Relaxed structures from a DFT study of these cases:
- atomic O on the Si-terminated TaSi2(10-12) surface; 1.0 O atoms/nm²
- subsurface interstitial O under the Si-terminated TaSi2(10-12) surface; 1.0 O atoms/nm²
- inward diffusion of O at the Si-terminated TaSi2(10-12) surface; 1.0 O atoms/nm²
- outward diffusion of O at the Si-terminated TaSi2(10-12) surface; 1.0 O atoms/nm²
- the transition state for diffusion of O into the Si-terminated TaSi2(10-12) surface; 1.0 O atoms/nm²

They can include metastable forms, forms that only their symmetry keeps from distorting, and reference structures, such as a clean host or a free molecule. Many lattices were held, and may come from another functional. Learned potentials proposed many of the starting structures, and made any amorphous part.

A slab (1 O, 52 Si and 24 Ta atoms), relaxed in rev-vdW-DF2 with the first 24 atoms held:
77
Lattice="9.6002 0 0 0 10.607 0 0 0 23.9" pbc="T T F"
Si 1.147 6.573 5.538
Si 5.947 6.573 5.538
Si 3.547 10.157 5.5
Si 8.347 10.157 5.5
Si 2.4 2.47 5.988
Si 7.2 2.47 5.988
Si 3.654 5.536 6.361
Si 8.454 5.536 6.361
Ta 1.2 9.047 6.38
Ta 6 9.047 6.38
Ta 0 1.433 6.81
Ta 4.8 1.433 6.81
Ta 1.2 4.425 7.24
Ta 6 4.425 7.24
Si 3.654 7.937 7.259
Si 8.454 7.937 7.259
Si 2.4 0.395 7.632
Si 7.2 0.395 7.632
Si 3.547 3.315 8.12
Si 8.347 3.315 8.12
Si 1.147 6.899 8.082
Si 5.947 6.899 8.082
Si 0 9.819 8.569
Si 4.8 9.819 8.569
Si 1.262 2.274 8.926
Si 6.053 2.268 8.932
Ta 3.587 5.792 8.992
Ta 8.387 5.787 8.982
Ta 2.395 8.764 9.425
Ta 7.19 8.767 9.409
Ta 3.606 1.159 9.823
Ta 8.406 1.162 9.821
Si 1.253 4.676 9.82
Si 6.031 4.684 9.835
Si 4.793 7.757 10.235
Si 9.589 7.756 10.216
Si 1.162 0.067 10.662
Si 5.939 0.063 10.71
Si 3.559 3.65 10.684
Si 8.336 3.642 10.685
Si 2.369 6.579 11.161
Si 7.178 6.558 11.17
Si 8.453 9.645 11.538
Ta 1.211 2.543 11.564
Ta 5.995 2.547 11.551
Si 3.667 9.625 11.577
Ta 9.577 5.517 11.931
Ta 4.778 5.576 12.02
Si 3.682 1.415 12.424
Si 8.456 1.441 12.42
Ta 1.174 8.535 12.404
Ta 6.023 8.525 12.409
Si 2.414 4.483 12.806
Si 7.174 4.518 12.797
Si 1.095 0.418 13.143
Si 8.399 7.43 13.238
Si 5.995 0.368 13.312
Si 3.538 7.439 13.438
Si 4.799 3.227 13.822
Si 0.014 3.283 13.794
Ta 8.38 9.88 14.142
O 1.688 7.531 14.169
Ta 3.658 9.928 14.161
Si 1.1 5.968 14.326
Si 5.994 6.43 14.319
Ta 2.393 2.208 14.515
Ta 7.222 2.299 14.496
Ta 3.654 5.174 14.957
Ta 8.381 5.224 14.96
Si 6.02 8.892 15.062
Si 1.263 10.056 15.307
Si 4.984 1.217 15.388
Si 9.541 1.447 15.479
Si 8.36 7.682 15.637
Si 5.987 4.3 15.723
Si 4.102 7.596 15.805
Si 1.181 4.169 15.88

A slab (1 O, 52 Si and 24 Ta atoms), relaxed in rev-vdW-DF2 with the first 24 atoms held:
77
Lattice="9.6002 0 0 0 10.607 0 0 0 23.9" pbc="T T F"
Si 1.147 6.573 5.538
Si 5.947 6.573 5.538
Si 3.547 10.157 5.5
Si 8.347 10.157 5.5
Si 2.4 2.47 5.988
Si 7.2 2.47 5.988
Si 3.654 5.536 6.361
Si 8.454 5.536 6.361
Ta 1.2 9.047 6.38
Ta 6 9.047 6.38
Ta 0 1.433 6.81
Ta 4.8 1.433 6.81
Ta 1.2 4.425 7.24
Ta 6 4.425 7.24
Si 3.654 7.937 7.259
Si 8.454 7.937 7.259
Si 2.4 0.395 7.632
Si 7.2 0.395 7.632
Si 3.547 3.315 8.12
Si 8.347 3.315 8.12
Si 1.147 6.899 8.082
Si 5.947 6.899 8.082
Si 0 9.819 8.569
Si 4.8 9.819 8.569
Si 1.248 2.254 8.934
Si 6.051 2.258 8.933
Ta 3.576 5.788 8.979
Ta 8.386 5.79 9.004
Ta 2.395 8.775 9.401
Ta 7.186 8.772 9.423
Ta 3.596 1.157 9.834
Ta 8.391 1.155 9.839
Si 1.244 4.665 9.817
Si 6.024 4.672 9.823
Si 0.015 7.804 10.118
Si 4.786 7.749 10.232
Si 1.13 0.044 10.723
Si 5.931 0.059 10.722
Si 3.532 3.635 10.682
Si 8.334 3.635 10.683
Si 7.069 6.573 11.108
Si 2.368 6.56 11.156
Ta 1.182 2.532 11.557
Ta 5.992 2.561 11.558
Si 3.653 9.635 11.552
Si 8.398 9.667 11.611
Ta 0.032 5.491 11.97
Ta 4.764 5.524 11.98
Si 3.653 1.43 12.437
Si 8.454 1.446 12.448
Ta 1.132 8.498 12.414
Ta 5.947 8.525 12.471
O 9.039 7.303 12.65
Si 2.394 4.481 12.799
Si 7.187 4.542 12.817
Si 1.124 0.393 13.303
Si 5.917 0.406 13.289
Si 3.467 7.391 13.317
Si 4.793 3.262 13.816
Si 9.591 3.254 13.832
Si 7.874 7.506 13.874
Ta 3.509 9.865 14.125
Ta 8.314 10.009 14.223
Si 5.883 6.262 14.267
Si 1.239 6.302 14.381
Ta 2.397 2.288 14.503
Ta 7.179 2.281 14.514
Ta 3.584 5.215 14.973
Ta 8.386 5.173 15.012
Si 1.152 9.108 15.093
Si 5.907 9.267 15.212
Si 0.14 1.224 15.411
Si 4.848 1.215 15.363
Si 4.044 7.68 15.677
Si 1.173 4.254 15.777
Si 5.947 4.269 15.774
Si 9.146 7.545 15.896

A slab (1 O, 52 Si and 24 Ta atoms), relaxed in rev-vdW-DF2 with the first 24 atoms held:
77
Lattice="9.6002 0 0 0 10.607 0 0 0 23.9" pbc="T T F"
Si 1.147 6.573 5.538
Si 5.947 6.573 5.538
Si 3.547 10.157 5.5
Si 8.347 10.157 5.5
Si 2.4 2.47 5.988
Si 7.2 2.47 5.988
Si 3.654 5.536 6.361
Si 8.454 5.536 6.361
Ta 1.2 9.047 6.38
Ta 6 9.047 6.38
Ta 0 1.433 6.81
Ta 4.8 1.433 6.81
Ta 1.2 4.425 7.24
Ta 6 4.425 7.24
Si 3.654 7.937 7.259
Si 8.454 7.937 7.259
Si 2.4 0.395 7.632
Si 7.2 0.395 7.632
Si 3.547 3.315 8.12
Si 8.347 3.315 8.12
Si 1.147 6.899 8.082
Si 5.947 6.899 8.082
Si 0 9.819 8.569
Si 4.8 9.819 8.569
Si 1.259 2.265 8.927
Si 6.057 2.264 8.935
Ta 3.6 5.779 8.973
Ta 8.393 5.788 8.984
Ta 2.382 8.783 9.405
Ta 7.191 8.763 9.417
Ta 3.595 1.16 9.827
Ta 8.393 1.165 9.829
Si 1.229 4.674 9.833
Si 6.046 4.672 9.83
Si 4.787 7.757 10.208
Si 9.593 7.765 10.23
Si 1.132 0.067 10.693
Si 5.94 0.058 10.72
Si 3.566 3.637 10.681
Si 8.351 3.662 10.71
Si 2.402 6.583 11.083
Si 7.18 6.566 11.152
Si 3.643 9.649 11.541
Ta 1.197 2.54 11.553
Ta 6.008 2.544 11.561
Si 8.451 9.645 11.556
Ta 0.028 5.614 12.043
Ta 4.797 5.557 11.986
Si 3.678 1.428 12.431
Si 8.461 1.444 12.435
Ta 1.184 8.499 12.424
Ta 5.966 8.512 12.405
Si 2.463 4.415 12.773
Si 7.17 4.517 12.816
Si 5.946 0.348 13.343
Si 1.146 0.394 13.261
Si 3.602 7.434 13.252
Si 8.202 7.411 13.319
O 1.189 6.69 13.54
Si 4.794 3.253 13.824
Si 9.582 3.345 13.788
Ta 3.519 9.862 14.134
Ta 8.371 9.869 14.141
Si 5.954 6.451 14.355
Ta 2.386 2.285 14.494
Ta 7.188 2.282 14.499
Ta 3.589 5.25 14.953
Ta 8.335 5.254 14.993
Si 5.954 8.944 15.068
Si 1.132 9.212 15.153
Si 0.051 1.271 15.333
Si 1.162 6.58 15.253
Si 4.86 1.248 15.373
Si 5.941 4.341 15.723
Si 3.826 7.693 15.7
Si 8.566 7.712 15.741
Si 1.131 4.217 15.765
